Relaxed surfaces of TcNi3Ge4 (Pm)

Miller indices refer to the conventional cell with roughly a = 5.5 Å, b = 3.3 Å, c = 6.1 Å, beta = 90.1°. A slab's termination, or an adsorbate's site, needn't be the most stable one. Unless it was free, the lattice is the bulk crystal's, which may come from another functional.

A (011) slab (12 Ge, 9 Ni and 3 Tc atoms), relaxed in RPBE with the first 8 atoms held:
24
Lattice="5.6176 0 0 -0.0033 7.0608 0 0 0 22.2585" pbc="T T F"
Ge 4.57 2.351 10.162
Ge 3.865 5.902 10.173
Ni 0.01 0.293 10.952
Ni 2.8 3.823 10.952
Ni 2.867 0.892 11.274
Tc 5.603 4.445 11.286
Ge 1.122 2.317 12.039
Ge 1.735 5.955 12.096
Ge 3.833 0.398 7.351
Ge 4.562 3.918 7.42
Ni 5.586 1.818 8.088
Ni 2.762 5.394 8.137
Ni 2.914 2.441 8.317
Tc 5.537 5.976 8.362
Ge 1.146 3.857 9.033
Ge 1.705 0.47 9.075
Ge 4.547 0.697 13.182
Ge 3.878 4.335 13.177
Ni 2.816 2.208 13.873
Ni 0.101 5.737 13.869
Tc 0.008 2.87 14.182
Ni 2.812 6.364 14.161
Ge 1.091 0.753 14.832
Ge 1.826 4.298 14.903

A (011) slab (12 Ge, 9 Ni and 3 Tc atoms), relaxed in RPBE with the first 14 atoms held:
24
Lattice="5.6176 0 0 -0.0033 7.0608 0 0 0 22.2585" pbc="T T F"
Ge 3.833 0.398 6.101
Ge 4.562 3.918 6.17
Ni 5.586 1.818 6.838
Ni 2.762 5.394 6.887
Ni 2.914 2.441 7.067
Tc 5.537 5.976 7.112
Ge 1.705 0.47 7.825
Ge 1.146 3.857 7.783
Ge 4.57 2.351 8.912
Ge 3.865 5.902 8.923
Ni 0.01 0.293 9.702
Ni 2.8 3.823 9.702
Ni 2.867 0.892 10.024
Tc 5.603 4.445 10.036
Ge 1.149 2.328 10.803
Ge 1.773 5.94 10.755
Ge 4.559 0.715 11.924
Ge 3.891 4.346 11.929
Ni 2.831 2.219 12.634
Ni 0.132 5.754 12.565
Tc 0.019 2.882 12.934
Ni 2.809 6.381 12.854
Ge 1.101 0.76 13.563
Ge 1.835 4.325 13.631

A (011) slab with H added as an adsorbate (12 Ge, 1 H, 9 Ni and 3 Tc atoms), relaxed in RPBE with the first 14 atoms held:
25
Lattice="5.6176 0 0 -0.0033 7.0608 0 0 0 22.2585" pbc="T T F"
Ge 3.833 0.398 6.101
Ge 4.562 3.918 6.17
Ni 5.586 1.818 6.838
Ni 2.762 5.394 6.887
Ni 2.914 2.441 7.067
Tc 5.537 5.976 7.112
Ge 1.705 0.47 7.825
Ge 1.146 3.857 7.783
Ge 4.57 2.351 8.912
Ge 3.865 5.902 8.923
Ni 0.01 0.293 9.702
Ni 2.8 3.823 9.702
Ni 2.867 0.892 10.024
Tc 5.603 4.445 10.036
Ge 1.143 2.324 10.807
Ge 1.747 5.951 10.768
Ge 4.547 0.721 11.869
Ge 3.875 4.396 11.918
Ni 0.107 5.796 12.588
Ni 2.867 2.283 12.747
Ni 2.793 6.409 12.853
Tc 5.615 2.916 12.956
Ge 1.073 0.8 13.568
Ge 1.788 4.39 13.708
H 4.17 2.393 13.882

A (011) slab with H added as an adsorbate (12 Ge, 1 H, 9 Ni and 3 Tc atoms), relaxed in RPBE with the first 14 atoms held:
25
Lattice="5.6176 0 0 -0.0033 7.0608 0 0 0 22.2585" pbc="T T F"
Ge 1.826 4.298 6.106
Ge 1.091 0.753 6.177
Tc 0.008 2.87 6.827
Ni 2.812 6.364 6.848
Ni 2.816 2.208 7.135
Ni 0.101 5.737 7.139
Ge 4.547 0.697 7.826
Ge 3.878 4.335 7.832
Ge 1.735 5.955 8.912
Ge 1.122 2.317 8.97
Ni 2.867 0.892 9.735
Tc 5.603 4.445 9.722
Ni 0.01 0.293 10.056
Ni 2.8 3.823 10.056
Ge 4.543 2.346 10.74
Ge 3.855 5.921 10.785
Ge 1.718 0.454 11.865
Ge 1.168 3.789 11.914
Ni 2.937 2.38 12.648
Tc 5.612 5.916 12.693
Ni 5.594 1.79 12.822
Ni 2.765 5.388 12.911
Ge 4.563 3.866 13.522
Ge 3.894 0.363 13.607
H 1.357 5.667 13.848

A (011) slab with H added as an adsorbate (12 Ge, 1 H, 9 Ni and 3 Tc atoms), relaxed in RPBE with the first 14 atoms held:
25
Lattice="5.6176 0 0 -0.0033 7.0608 0 0 0 22.2585" pbc="T T F"
Ge 1.826 4.298 6.106
Ge 1.091 0.753 6.177
Tc 0.008 2.87 6.827
Ni 2.812 6.364 6.848
Ni 2.816 2.208 7.135
Ni 0.101 5.737 7.139
Ge 4.547 0.697 7.826
Ge 3.878 4.335 7.832
Ge 1.735 5.955 8.912
Ge 1.122 2.317 8.97
Ni 2.867 0.892 9.735
Tc 5.603 4.445 9.722
Ni 0.01 0.293 10.056
Ni 2.8 3.823 10.056
Ge 4.542 2.348 10.77
Ge 3.873 5.94 10.782
Ge 1.701 0.421 11.822
Ge 1.106 3.805 11.973
Ni 2.905 2.397 12.643
Tc 5.529 5.963 12.689
Ni 2.759 5.306 12.783
Ni 5.535 1.729 12.867
Ge 4.561 3.864 13.584
Ge 3.662 0.321 13.658
H 0.346 0.153 13.84
